Relaxed point defects in Al3SSeTe (P1)

Each is one defect in a periodic cell, named by the atoms that it adds and removes. Nearby atoms may have rearranged, and its site needn't be the most stable one. Unless it was free, the lattice is the bulk crystal's, which may come from another functional.

One Al vacancy (Al23S8Se8Te8, charge -1), relaxed in r2SCAN+rVV10:
47
Lattice="0.0002 11.3905 -0.0006 5.5402 5.6946 -8.3812 -7.6051 5.6944 -8.286" pbc="T T T"
S -2.169 11.367 -14.264
Se -2.015 18.999 -14.25
Te -2.059 15.23 -14.133
Te -4.29 15.063 -10.958
Te -1.003 9.437 -10.898
Se -0.999 13.206 -10.907
Te 2.273 15.182 -10.869
S -4.316 11.217 -10.77
Se 2.323 7.55 -10.749
S 2.268 11.345 -10.735
S -0.988 17.133 -10.741
Se -4.34 7.386 -10.309
Al -5.455 12.964 -9.766
Al -1.866 15.207 -9.808
Al -2.264 11.463 -9.699
Al 4.321 11.456 -9.659
Al 1.124 13.082 -9.691
Al 1.352 9.519 -9.639
Al 1.04 17.175 -9.611
Al -2.028 7.421 -9.487
Al 4.43 7.409 -9.455
Al -5.241 9.539 -9.432
Al -5.322 16.801 -9.275
Al -1.992 15.364 -7.262
Al -5.512 13.177 -7.221
Al 1.327 9.595 -7.063
Al 4.326 11.532 -7.08
Al -2.314 11.577 -7.109
Al 1.056 13.159 -7.108
Al 0.976 5.812 -7.025
Al 4.546 15.287 -6.971
Al 4.384 7.371 -6.916
Al -2.166 7.553 -6.92
Al -5.18 9.65 -6.875
Te -4.643 15.716 -6.826
S -1.095 5.698 -5.993
S 2.247 11.454 -6.043
S -4.318 11.639 -5.968
Se -1.163 13.422 -6.016
Se 2.156 7.624 -5.876
Se -4.265 7.741 -5.855
Te -0.986 9.667 -5.8
Te 2.167 15.154 -5.802
Se -0.067 7.55 -2.5
Te 0.028 3.699 -2.426
S 0.176 11.297 -1.904
Al -0.968 9.423 -1.143

One Al vacancy (Al23S8Se8Te8, charge -3), relaxed in r2SCAN+rVV10:
47
Lattice="0.0002 11.3905 -0.0006 5.5402 5.6946 -8.3812 -7.6051 5.6944 -8.286" pbc="T T T"
Al -2.867 21.087 -15.353
Te -2.022 15.161 -14.259
Se -2.03 18.996 -14.31
S -2.219 11.358 -14.052
Se 2.253 7.589 -10.777
Te -1.046 9.477 -10.843
S 2.247 11.395 -10.772
Se -1.085 13.292 -10.808
Te 2.237 15.168 -10.826
Se -4.354 7.579 -10.721
S -4.338 11.39 -10.719
S -1.062 17.096 -10.7
Te -4.411 15.28 -10.645
Al 1.339 9.565 -9.676
Al 4.291 11.508 -9.673
Al 1.078 13.083 -9.672
Al -2.223 7.416 -9.598
Al -5.181 9.535 -9.574
Al -2.299 11.508 -9.643
Al -5.431 13.098 -9.577
Al -1.985 15.256 -9.607
Al 0.995 17.209 -9.641
Al -5.833 17.344 -9.06
Al 1.018 5.821 -7.078
Al 4.573 7.237 -7.083
Al 1.378 9.561 -7.111
Al -2.272 11.51 -7.052
Al 4.338 11.508 -7.113
Al 1.11 13.082 -7.099
Al -2.233 7.418 -7.02
Al -5.126 9.481 -6.993
Al -5.363 13.132 -7.019
Al -1.998 15.242 -7.038
S -1.019 5.696 -5.999
Se 2.297 7.607 -6.008
S 2.292 11.391 -6.029
Te 2.27 15.151 -5.958
Te -4.372 15.301 -6.035
Te -0.964 9.5 -5.902
S -4.281 11.394 -5.94
Se -1.018 13.277 -5.917
Se -4.261 7.62 -5.847
S -0.103 11.365 -2.559
Te 0.002 3.773 -2.447
Se -0.023 7.61 -2.403
Al -1.061 1.59 -1.275
Al -0.885 9.658 -1.285

One Al vacancy (Al23S8Se8Te8, charge -2, atomic moments summing to 0.5 μB), loosely relaxed in r2SCAN+rVV10:
47
Lattice="0.0002 11.3905 -0.0006 5.5402 5.6946 -8.3812 -7.6051 5.6944 -8.286" pbc="T T T"
S -2.138 11.371 -14.253
Se -2.031 18.992 -14.273
Te -2.044 15.204 -14.174
Te -1.026 9.471 -10.89
Te 2.244 15.174 -10.871
Se 2.27 7.579 -10.784
S -4.323 11.325 -10.758
Se -1.042 13.252 -10.848
Te -4.348 15.179 -10.764
S 2.257 11.377 -10.749
S -1.027 17.111 -10.718
Se -4.351 7.502 -10.538
Al 1.335 9.549 -9.662
Al -2.285 11.486 -9.668
Al 4.309 11.49 -9.665
Al -5.445 13.031 -9.652
Al 1.104 13.089 -9.677
Al -1.918 15.229 -9.682
Al -2.122 7.432 -9.56
Al 4.422 7.378 -9.569
Al 1.017 17.192 -9.632
Al -5.214 9.557 -9.526
Al -5.506 17.069 -9.116
Al 0.996 5.816 -7.053
Al 1.339 9.572 -7.084
Al -2.299 11.531 -7.071
Al 4.33 11.517 -7.093
Al -5.424 13.138 -7.093
Al 1.092 13.12 -7.096
Al -1.989 15.274 -7.119
Al 4.446 7.339 -7.005
Al -2.195 7.476 -6.989
Al -5.169 9.567 -6.953
Al 4.625 15.32 -7.036
Te -4.479 15.46 -6.375
S -1.053 5.696 -5.998
S 2.264 11.414 -6.036
Se -4.291 7.645 -5.924
Se 2.222 7.615 -5.927
S -4.3 11.483 -5.933
Se -1.072 13.322 -5.947
Te 2.22 15.16 -5.865
Te -0.988 9.567 -5.841
Te 0.005 3.752 -2.458
Se -0.042 7.586 -2.454
S 0.06 11.363 -2.203
Al -0.94 9.543 -1.225

One Te vacancy (Al24S8Se8Te7, charge +2), loosely relaxed in r2SCAN+rVV10:
47
Lattice="0.0002 11.3905 -0.0006 5.5402 5.6946 -8.3812 -7.6051 5.6944 -8.286" pbc="T T T"
S -2.063 11.395 -14.29
Te -2.056 15.193 -14.218
Se -2.063 18.98 -14.225
Se 2.227 7.6 -10.87
Te 2.267 15.182 -10.865
Se -4.315 7.497 -10.822
Te -1.069 9.486 -10.838
S 2.229 11.396 -10.79
Se -1.102 13.309 -10.833
S -4.334 11.384 -10.73
S -1.027 17.072 -10.737
Al 1.332 9.557 -9.668
Al 4.269 11.509 -9.702
Al 1.132 13.096 -9.666
Al -2.157 7.392 -9.599
Al -5.236 9.505 -9.638
Al -2.279 11.513 -9.6
Al 1.068 17.233 -9.645
Al -5.681 12.714 -9.471
Al -1.479 15.245 -9.484
Al -5.783 17.56 -9.463
Al 1.047 5.839 -7.052
Al 4.4 7.414 -7.098
Al 1.358 9.551 -7.09
Al 4.296 11.519 -7.117
Al 1.127 13.099 -7.08
Al 4.642 15.25 -7.084
Al -2.156 7.405 -7.024
Al -5.228 9.544 -7.032
Al -2.257 11.516 -7.025
Al -5.557 5.824 -6.921
Al -5.449 13.082 -6.93
Al -1.903 15.252 -6.945
S 2.266 11.393 -6.018
S -1.001 5.71 -5.946
Se -4.305 7.605 -5.855
Se 2.278 7.614 -5.903
Te -1.004 9.489 -5.866
S -4.301 11.366 -5.94
Se -1.01 13.279 -5.871
Te 2.275 15.179 -5.892
Te -4.293 15.175 -5.804
Te -0.02 3.795 -2.536
Se 0.036 7.614 -2.516
S 0 11.391 -2.422
Al -1.184 1.734 -1.306
Al -0.892 9.551 -1.282

One Te vacancy (Al24S8Se8Te7, charge -2), loosely relaxed in r2SCAN+rVV10:
47
Lattice="0.0002 11.3905 -0.0006 5.5402 5.6946 -8.3812 -7.6051 5.6944 -8.286" pbc="T T T"
S -1.953 11.349 -14.436
Te -2.037 15.16 -14.202
Se -2.066 18.972 -14.202
Se 2.275 7.583 -10.755
Te -1.099 9.606 -10.822
Te 2.202 15.203 -10.845
Se -4.368 7.567 -10.707
S 2.158 11.457 -10.679
Se -1.242 13.492 -10.681
S -1.055 17.176 -10.704
S -4.399 11.624 -10.611
Al -2.233 7.478 -9.665
Al -5.216 9.62 -9.675
Al 1.302 9.568 -9.666
Al 4.254 11.521 -9.665
Al -2.351 11.636 -9.583
Al 0.969 13.206 -9.622
Al -2.311 15.552 -9.553
Al 0.965 17.215 -9.63
Al -5.535 13.496 -9.529
Al -5.002 16.155 -9.549
Al 4.482 7.377 -7.172
Al -5.395 5.565 -7.139
Al 1.005 5.806 -7.059
Al -2.138 7.408 -7.098
Al 1.35 9.541 -7.096
Al -5.221 9.554 -7.099
Al 4.324 11.507 -7.097
Al 1.104 13.125 -7.05
Al 4.654 15.211 -7.147
Al -2.263 11.512 -7.007
Al -5.416 13.092 -6.979
Al -1.921 15.257 -7.01
Se -4.335 7.524 -6.024
Se 2.329 7.59 -5.97
S 2.267 11.381 -6.026
S -1.015 5.739 -5.931
S -4.301 11.319 -5.914
Te 2.297 15.194 -5.863
Te -0.996 9.476 -5.84
Se -1.001 13.267 -5.832
Te -4.229 15.096 -5.623
Te -0.039 3.81 -2.505
Se -0.074 7.562 -2.454
S 0.194 11.289 -2.31
Al -0.993 1.611 -1.355
Al -0.88 9.556 -1.33

One Te vacancy (Al24S8Se8Te7, charge -4), relaxed in r2SCAN+rVV10:
47
Lattice="0.0002 11.3905 -0.0006 5.5402 5.6946 -8.3812 -7.6051 5.6944 -8.286" pbc="T T T"
Al -2.867 20.996 -15.378
Te -2.057 15.235 -14.282
S -2.066 11.453 -14.235
Se -2.009 19.01 -14.221
Se -1.072 13.263 -10.853
Se -4.409 7.469 -10.801
Se 2.19 7.54 -10.762
S 2.286 11.438 -10.722
S -1.212 16.846 -10.673
Te -1.096 9.326 -10.634
S -4.322 11.462 -10.615
Te 2.377 15.19 -10.641
Al -5.121 9.518 -9.683
Al 1.301 9.577 -9.714
Al -2.233 11.486 -9.709
Al 1.037 13.138 -9.699
Al 0.833 17.12 -9.664
Al -5.076 13.882 -9.558
Al -2.57 15.047 -9.576
Al -5.342 16.698 -9.473
Al -2.808 6.414 -9.3
Al 1.37 9.593 -7.151
Al 4.327 11.613 -7.154
Al 0.95 5.839 -7.091
Al 4.433 7.391 -7.138
Al -5.175 9.578 -7.097
Al -2.232 11.6 -7.144
Al 1.063 13.134 -7.115
Al -5.37 13.309 -7.091
Al -2.055 15.307 -7.078
Al -5.498 5.882 -6.993
Al -2.213 7.38 -7.041
S 2.283 11.432 -6.055
S -4.298 11.465 -6.07
Se 2.271 7.625 -5.974
Te 2.296 15.215 -5.952
S -1.019 5.704 -5.906
Te -1.003 9.51 -5.935
Se -1.026 13.316 -5.862
Se -4.317 7.715 -5.764
Te -4.307 3.885 -5.62
Se 0.205 7.615 -2.464
Te -0.011 3.798 -2.432
S 0.082 11.449 -2.413
Al -1.126 1.64 -1.329
Al -1.161 5.926 -1.342
Al -0.332 9.585 -1.209

One Se vacancy (Al24S8Se7Te8, charge -2), loosely relaxed in r2SCAN+rVV10:
47
Lattice="0.0002 11.3905 -0.0006 5.5402 5.6946 -8.3812 -7.6051 5.6944 -8.286" pbc="T T T"
S -2.041 11.406 -14.317
Te -1.973 15.182 -14.178
Se -2.024 18.984 -14.232
Se 2.184 7.486 -10.789
Te -1.087 9.508 -10.788
Te 2.081 14.998 -10.771
Te -4.445 15.245 -10.837
Se -4.351 7.593 -10.743
S 2.243 11.281 -10.685
S -1.108 16.891 -10.676
S -4.17 11.495 -10.618
Al -2.144 7.323 -9.671
Al 4.355 7.409 -9.661
Al 1.274 9.466 -9.659
Al -1.862 12.263 -9.659
Al -5.119 9.65 -9.641
Al 4.251 11.475 -9.617
Al 0.804 12.822 -9.602
Al -5.44 13.124 -9.628
Al -2.107 14.928 -9.582
Al 0.931 17.083 -9.629
Al -5.641 17.228 -9.607
Al -2.13 11.694 -7.175
Al -2.116 7.403 -7.097
Al 4.426 7.432 -7.092
Al -5.158 9.593 -7.076
Al 1.35 9.551 -7.079
Al 4.298 11.503 -7.053
Al -5.406 13.145 -7.062
Al 1.181 13.105 -7.063
Al 4.626 15.249 -7.081
Al -5.542 5.825 -7.038
Al 1.016 5.802 -7.047
Al -1.921 15.289 -7.04
S -4.208 11.438 -6.053
S -1.005 5.743 -5.919
Se -4.28 7.609 -5.924
Se 2.274 7.59 -5.919
Te -1.042 9.545 -5.918
S 2.274 11.358 -5.941
Se -0.955 13.372 -5.805
Te -4.302 15.214 -5.797
Te 2.304 15.207 -5.812
Te 0.02 3.792 -2.448
Se -0.072 7.563 -2.409
S -0.117 11.366 -2.348
Al -1.036 9.504 -1.272

One S vacancy (Al24S7Se8Te8, charge -2), loosely relaxed in r2SCAN+rVV10:
47
Lattice="0.0002 11.3905 -0.0006 5.5402 5.6946 -8.3812 -7.6051 5.6944 -8.286" pbc="T T T"
Al -2.682 21.614 -15.302
Se -2.069 19.07 -14.259
Te -2.094 15.032 -14.235
Te -4.317 15.147 -10.853
Se -4.321 7.61 -10.846
Se 2.222 7.598 -10.797
Te -1.047 9.504 -10.838
Se -1.011 13.272 -10.756
Te 2.294 15.197 -10.799
S -4.332 11.413 -10.678
S 2.263 11.411 -10.702
S -1.035 17.089 -10.71
Al -2.205 7.403 -9.643
Al -5.244 9.544 -9.643
Al 1.337 9.566 -9.647
Al -2.283 11.513 -9.599
Al 4.324 11.532 -9.619
Al -5.465 13.123 -9.556
Al 1.156 13.126 -9.59
Al -1.954 15.248 -9.641
Al -5.495 17.21 -9.602
Al 1.017 17.2 -9.608
Al -5.726 5.557 -7.063
Al 4.308 7.082 -7.109
Al -2.277 7.356 -7.073
Al -5.283 9.452 -7.053
Al 1.304 9.564 -7.083
Al -1.929 15.203 -7.07
Al 1.011 5.775 -7.035
Al -2.31 11.491 -7.028
Al 4.355 11.512 -7.043
Al -5.49 13.077 -6.984
Al 1.201 13.145 -7.017
S -1.072 5.68 -6.008
S -4.372 11.304 -5.975
S 2.278 11.366 -5.997
Se -4.425 7.466 -5.927
Se 2.175 7.62 -5.949
Te -1.082 9.456 -5.879
Se -0.994 13.252 -5.916
Te 2.342 15.215 -5.856
Te -4.229 15.098 -5.83
Te -0.016 3.862 -2.565
S 0.033 11.479 -2.406
Se -0.042 7.679 -2.345
Al -1.116 1.785 -1.256
Al -0.853 9.736 -1.136

One interstitial Al atom (Al25S8Se8Te8, charge +3), loosely relaxed in r2SCAN+rVV10:
49
Lattice="0.0002 11.3905 -0.0006 5.5402 5.6946 -8.3812 -7.6051 5.6944 -8.286" pbc="T T T"
S -2.083 11.408 -14.264
Te -2.05 15.18 -14.314
Se -2.085 18.955 -14.187
Al -4.349 15.246 -13.023
Se 2.209 7.575 -10.88
Te -1.118 9.484 -10.898
Se -4.336 7.579 -10.764
S 2.217 11.411 -10.813
Se -1.04 13.283 -10.764
Te 2.247 15.174 -10.797
S -4.332 11.395 -10.689
S -1.041 17.089 -10.702
Te -4.321 15.183 -10.432
Al 1.281 9.56 -9.814
Al 1.023 17.233 -9.659
Al -2.17 7.416 -9.595
Al -5.238 9.549 -9.635
Al -2.274 11.5 -9.598
Al 1.13 13.068 -9.636
Al -5.583 12.934 -9.532
Al -1.733 15.249 -9.53
Al -5.672 17.374 -9.519
Al 1.207 9.541 -7.264
Al 4.464 7.325 -7.226
Al 4.373 11.593 -7.245
Al 0.912 5.686 -7.056
Al 4.657 15.245 -7.078
Al -2.148 7.404 -7.008
Al -4.993 9.55 -7.031
Al -2.244 11.523 -7.009
Al -5.471 13.062 -6.963
Al 1.059 13.189 -7.027
Al -5.57 5.861 -6.949
Al -1.918 15.245 -6.948
S 2.339 11.258 -6.051
Se 2.312 7.671 -5.996
S -1.037 5.705 -5.872
S -4.28 11.386 -5.885
Te -4.321 15.184 -5.851
Se -4.285 7.6 -5.791
Te -0.991 9.491 -5.815
Se -1.023 13.274 -5.798
Te 2.291 15.191 -5.817
Te -0.001 3.788 -2.533
Se -0.006 7.616 -2.521
S 0 11.37 -2.429
Al -1.165 1.697 -1.404
Al -1.259 5.832 -1.423
Al -0.894 9.553 -1.281

One interstitial Al atom (Al25S8Se8Te8, charge -1), loosely relaxed in r2SCAN+rVV10:
49
Lattice="0.0002 11.3905 -0.0006 5.5402 5.6946 -8.3812 -7.6051 5.6944 -8.286" pbc="T T T"
S -2.014 11.331 -14.327
Te -2.031 15.108 -14.181
Se -1.965 19.032 -14.113
Se -4.24 7.487 -10.88
Se -1.105 13.285 -10.887
Te -4.332 15.147 -10.897
Te 2.251 15.217 -10.899
Se 2.279 7.615 -10.787
Te -0.977 9.472 -10.795
S -4.267 11.363 -10.684
S -1.002 17.064 -10.725
S 2.278 11.459 -10.637
Al -5.102 9.435 -9.669
Al 1.01 13.159 -9.69
Al -1.967 15.229 -9.666
Al 1.045 17.218 -9.655
Al -2.145 7.373 -9.643
Al 1.415 9.595 -9.606
Al -2.224 11.505 -9.62
Al -5.382 13.074 -9.557
Al -5.522 17.174 -9.647
Al 3.673 12.539 -9.091
Al -7.17 11.033 -8.579
Al 1.277 13.134 -7.161
Al 1.028 5.803 -7.083
Al 4.427 7.32 -7.086
Al -2.179 7.371 -7.069
Al -5.188 9.579 -7.11
Al -1.939 15.2 -7.073
Al 4.602 15.166 -7.11
Al -5.517 5.783 -7.048
Al 1.364 9.53 -7.041
Al -2.178 11.527 -7.046
Al -5.437 13.01 -7.049
Al 4.256 11.601 -6.807
S -1.017 5.663 -6.016
S -4.23 11.357 -5.977
Se -4.306 7.57 -5.89
Se 2.279 7.559 -5.916
Te -1.01 9.436 -5.859
S 2.176 11.374 -5.889
Se -0.95 13.297 -5.915
Te -4.273 15.175 -5.819
Te 2.274 15.208 -5.844
Te 0.042 3.732 -2.43
S 0.015 11.362 -2.413
Se -0.036 7.508 -2.309
Al -1.093 1.656 -1.275
Al -0.92 9.558 -1.276

One interstitial Al atom (Al25S8Se8Te8, charge -3), loosely relaxed in r2SCAN+rVV10:
49
Lattice="0.0002 11.3905 -0.0006 5.5402 5.6946 -8.3812 -7.6051 5.6944 -8.286" pbc="T T T"
S -2.053 11.316 -14.335
Te -2.048 15.126 -14.264
Se -2.01 19.04 -14.133
Se -4.263 7.454 -10.869
Te -4.357 15.127 -10.894
Te 2.171 15.263 -10.919
Te -0.954 9.491 -10.814
Se -1.101 13.291 -10.81
Se 2.231 7.627 -10.729
S -4.254 11.402 -10.744
S -1.078 17.094 -10.712
S 2.266 11.492 -10.623
Al -5.126 9.468 -9.812
Al -2.001 15.245 -9.655
Al -5.571 17.129 -9.656
Al -2.174 7.486 -9.567
Al 1.409 9.643 -9.573
Al -2.261 11.427 -9.559
Al -5.486 13.008 -9.562
Al 1.058 13.2 -9.64
Al 0.953 17.229 -9.638
Al 3.816 12.469 -9.117
Al -6.924 10.722 -8.284
Al -4.232 9.48 -7.491
Al 4.556 15.144 -7.156
Al -5.556 5.751 -7.059
Al 0.962 5.811 -7.073
Al 4.417 7.332 -7.095
Al -5.488 12.976 -7.077
Al 1.207 13.168 -7.11
Al -1.971 15.244 -7.06
Al -2.159 7.491 -7.05
Al 1.38 9.58 -7.004
Al -2.163 11.469 -7.034
Al 4.22 11.563 -6.832
S -1.052 5.68 -5.975
S -4.238 11.32 -6.042
Se -4.333 7.547 -5.925
Se 2.259 7.556 -5.943
Se -0.999 13.335 -5.901
S 2.139 11.434 -5.848
Te -4.307 15.151 -5.816
Te 2.246 15.236 -5.83
Te -0.93 9.466 -5.747
Te -0.052 3.777 -2.373
Se -0.056 7.574 -2.388
S -0.024 11.368 -2.439
Al -1.109 1.644 -1.275
Al -0.99 9.546 -1.299

One interstitial Al atom (Al25S8Se8Te8, charge -2, atomic moments summing to 0.3 μB), loosely relaxed in r2SCAN+rVV10:
49
Lattice="0.0002 11.3905 -0.0006 5.5402 5.6946 -8.3812 -7.6051 5.6944 -8.286" pbc="T T T"
S -2.043 11.349 -14.33
Te -2.061 15.141 -14.268
Se -1.991 19.039 -14.117
Se -4.265 7.472 -10.906
Te -4.353 15.13 -10.865
Te 2.199 15.232 -10.891
Se 2.234 7.606 -10.767
Te -0.982 9.48 -10.785
S -4.258 11.416 -10.757
Se -1.07 13.295 -10.829
S -1.055 17.078 -10.716
S 2.28 11.44 -10.647
Al -5.074 9.484 -9.795
Al -1.983 15.233 -9.655
Al -5.555 17.168 -9.66
Al -2.188 7.427 -9.605
Al 1.408 9.598 -9.586
Al -2.254 11.48 -9.59
Al -5.489 13.007 -9.562
Al 1.081 13.153 -9.64
Al 0.979 17.217 -9.642
Al 3.866 12.353 -9.184
Al -6.99 10.734 -8.319
Al -4.492 9.55 -7.363
Al -5.554 5.81 -7.064
Al 0.98 5.811 -7.071
Al 4.386 7.347 -7.084
Al -2.187 7.457 -7.057
Al -5.465 13.027 -7.063
Al 1.21 13.132 -7.109
Al -1.955 15.235 -7.063
Al 4.601 15.172 -7.125
Al 1.375 9.553 -7.012
Al -2.18 11.514 -7.042
Al 4.206 11.616 -6.825
S -1.054 5.693 -5.991
S -4.227 11.388 -5.979
Se -4.331 7.583 -5.883
Se 2.244 7.552 -5.903
Se -0.988 13.327 -5.892
Te 2.265 15.218 -5.858
Te -0.973 9.473 -5.802
S 2.139 11.402 -5.847
Te -4.304 15.197 -5.834
Te -0.002 3.727 -2.38
Se -0.048 7.568 -2.416
S -0.02 11.351 -2.414
Al -1.127 1.631 -1.272
Al -0.965 9.525 -1.287

One interstitial Te atom (Al24S8Se8Te9, charge +2), loosely relaxed in r2SCAN+rVV10:
49
Lattice="0.0002 11.3905 -0.0006 5.5402 5.6946 -8.3812 -7.6051 5.6944 -8.286" pbc="T T T"
Al -2.845 20.934 -15.309
S -2.037 11.416 -14.25
Se -2.205 19.007 -13.952
Te -2.201 15.176 -13.877
Al -5.284 9.527 -11.475
S -4.029 11.428 -11.337
Se -4.297 7.472 -10.816
Te -0.999 9.479 -10.776
Se 2.236 7.592 -10.679
S 2.241 11.386 -10.707
Se -1.026 13.244 -10.687
Te 2.246 15.146 -10.678
S -1.02 17.067 -10.67
Te -4.334 15.169 -10.644
Al -5.466 12.901 -10.357
Al -2.137 7.417 -9.613
Al 1.367 9.589 -9.564
Al -2.343 11.448 -9.621
Al 4.293 11.503 -9.59
Al 1.13 13.034 -9.553
Al -1.881 15.225 -9.563
Al -5.647 17.238 -9.573
Al 1.005 17.2 -9.558
Te -5.898 11.348 -8.296
Al -5.603 5.86 -7.028
Al 0.933 5.898 -6.999
Al -2.14 7.436 -7.045
Al 4.433 7.443 -7.03
Al 1.345 9.593 -6.998
Al -2.345 11.487 -6.967
Al 4.252 11.503 -6.976
Al 1.07 12.966 -6.995
Al -1.898 15.243 -7.011
Al -5.477 12.958 -6.283
Al -5.273 9.731 -6.248
S -1.077 5.716 -5.899
Se -4.306 7.6 -5.874
Se 2.253 7.608 -5.88
Se -1.058 13.259 -5.863
Te -4.303 15.226 -5.855
Te 2.257 15.167 -5.947
Te -1.024 9.488 -5.821
S 2.221 11.376 -5.823
S -4.068 11.415 -5.313
Te -0.249 3.784 -2.72
Se -0.172 7.59 -2.58
S -0.053 11.378 -2.359
Al -1.107 1.725 -1.241
Al -0.87 9.528 -1.235

One interstitial Te atom (Al24S8Se8Te9, charge +4), loosely relaxed in r2SCAN+rVV10:
49
Lattice="0.0002 11.3905 -0.0006 5.5402 5.6946 -8.3812 -7.6051 5.6944 -8.286" pbc="T T T"
Al -2.823 20.99 -15.311
Al -2.976 13.151 -14.621
Se -2.029 18.98 -14.197
S -2.114 11.235 -13.787
Te -2.131 15.351 -13.537
Al -5.205 9.636 -11.52
Se -4.108 18.929 -11.24
Se 2.04 7.608 -11.005
Te -1.007 9.469 -10.774
S -4.276 11.535 -10.781
Se -1.037 13.304 -10.694
Te 2.246 15.203 -10.695
S 2.252 11.427 -10.607
S -1.073 17.113 -10.556
Te -4.394 15.251 -10.459
Al -5.66 17.474 -10.185
Al -2.235 7.467 -9.569
Al 1.38 9.552 -9.623
Al -2.245 11.476 -9.628
Al -5.563 13.047 -9.555
Al 1.03 17.248 -9.615
Al 4.29 11.493 -9.538
Al 1.091 13.118 -9.527
Al -1.901 15.251 -9.498
Te -6.519 7.669 -8.179
Al 1.009 5.921 -7.065
Al 1.395 9.539 -7.062
Al -2.257 11.344 -7.071
Al -2.23 7.418 -6.968
Al -5.487 13.008 -7.035
Al 1.119 13.006 -6.952
Al -1.914 15.295 -6.958
Al 4.353 11.445 -6.95
Al -5.579 5.95 -6.287
Al -5.346 9.291 -6.238
S -4.313 11.27 -6.016
Te 2.298 15.208 -5.961
S -0.999 5.741 -5.949
Se 2.307 7.604 -5.858
S 2.28 11.347 -5.907
Te -4.317 15.13 -5.873
Te -0.961 9.429 -5.829
Se -1.099 13.201 -5.801
Se -4.073 7.522 -5.28
Al -1.233 13.101 -3.252
Te -0.163 4.026 -2.897
S -0.049 11.229 -2.796
Se -0.101 7.596 -2.345
Al -0.9 9.641 -1.252

One interstitial Te atom (Al24S8Se8Te9, charge -2), loosely relaxed in r2SCAN+rVV10:
49
Lattice="0.0002 11.3905 -0.0006 5.5402 5.6946 -8.3812 -7.6051 5.6944 -8.286" pbc="T T T"
Al -2.773 20.885 -15.457
Al -3.173 12.882 -14.849
Se -1.97 18.848 -14.293
Te -1.895 15.093 -14.21
S -1.813 11.181 -14.108
Se 2.11 7.763 -10.986
Te -1.161 9.51 -10.975
Se -0.954 13.247 -10.851
Se -4.223 7.567 -10.827
S 2.306 11.404 -10.782
Te -4.155 15.14 -10.773
Te 2.316 15.218 -10.821
S -0.923 17.082 -10.771
S -4.331 11.375 -10.743
Al 1.161 9.632 -9.777
Al -2.092 7.369 -9.698
Al -5.184 9.5 -9.673
Al -2.276 11.515 -9.693
Al -5.461 13.087 -9.672
Al 1.199 13.11 -9.704
Al -1.773 15.234 -9.681
Al -5.517 17.187 -9.711
Al 1.155 17.34 -9.678
Al 3.703 8.53 -9.167
S 4.093 6.383 -8.558
Al 1.65 9.457 -7.299
Al 4.439 11.334 -7.267
Al 1.227 13.043 -7.162
Al -5.495 5.761 -7.112
Al 1.156 5.863 -7.108
Al -2.054 7.331 -7.142
Al -5.09 9.458 -7.101
Al -2.177 11.448 -7.127
Al -5.398 13.024 -7.105
Al -1.785 15.216 -7.134
S 2.414 11.321 -6.173
S -0.92 5.646 -6.021
Te -0.937 9.411 -6.028
S -4.224 11.321 -6.035
Se -0.919 13.241 -5.987
Te -4.184 15.121 -5.989
Te 2.398 15.15 -6.014
Se -4.194 7.506 -5.949
Se 2.207 7.607 -5.707
Te 0.209 11.266 -3.117
Se 0.03 7.545 -2.561
Te 0.045 3.68 -2.543
Al -1.113 5.754 -1.408
Al -0.753 9.618 -1.386

One interstitial Te atom (Al24S8Se8Te9, charge -4), loosely relaxed in r2SCAN+rVV10:
49
Lattice="0.0002 11.3905 -0.0006 5.5402 5.6946 -8.3812 -7.6051 5.6944 -8.286" pbc="T T T"
S -1.997 11.505 -14.52
Se -1.984 19.096 -14.326
Te -2.033 15.328 -14.182
Te -4.24 11.511 -11.412
Te -4.304 15.142 -10.951
Se 2.271 7.617 -10.918
Te -0.991 9.407 -10.885
Se -0.933 13.372 -10.912
Te 2.281 15.265 -10.888
Se -4.371 18.871 -10.944
S 2.289 11.436 -10.797
S -1.075 17.113 -10.751
Al -2.236 11.508 -9.769
Al -2.297 7.42 -9.661
Al 1.385 9.568 -9.743
Al -5.371 13.071 -9.675
Al 1.14 13.153 -9.744
Al -1.988 15.203 -9.664
Al -5.426 17.1 -9.701
Al 0.982 17.289 -9.741
Al -5.895 8.395 -9.09
S -4.418 9.906 -8.461
Al -2.636 12.318 -7.434
Al 4.584 7.581 -7.292
Al 1.029 5.944 -7.181
Al -5.519 6.133 -7.224
Al 1.323 9.599 -7.186
Al 4.381 11.651 -7.17
Al 1.104 13.154 -7.196
Al -5.149 13.303 -7.151
Al 4.731 15.307 -7.225
Al -2.147 7.536 -7.079
Al -2.035 15.246 -7.121
Al -4.981 9.77 -6.369
S -0.992 5.756 -6.106
Se 2.354 7.687 -6.099
S 2.295 11.458 -6.149
Te 2.31 15.262 -6.104
Te -0.996 9.607 -6.017
Se -0.947 13.396 -5.944
Te -4.322 4.056 -5.839
Se -4.214 7.587 -5.682
S -4.195 11.736 -5.655
Te 0.035 3.881 -2.623
Se -0.049 7.642 -2.577
S 0.051 11.424 -2.414
Al -1.076 1.823 -1.412
Al -1.178 5.866 -1.367
Al -0.852 9.579 -1.386
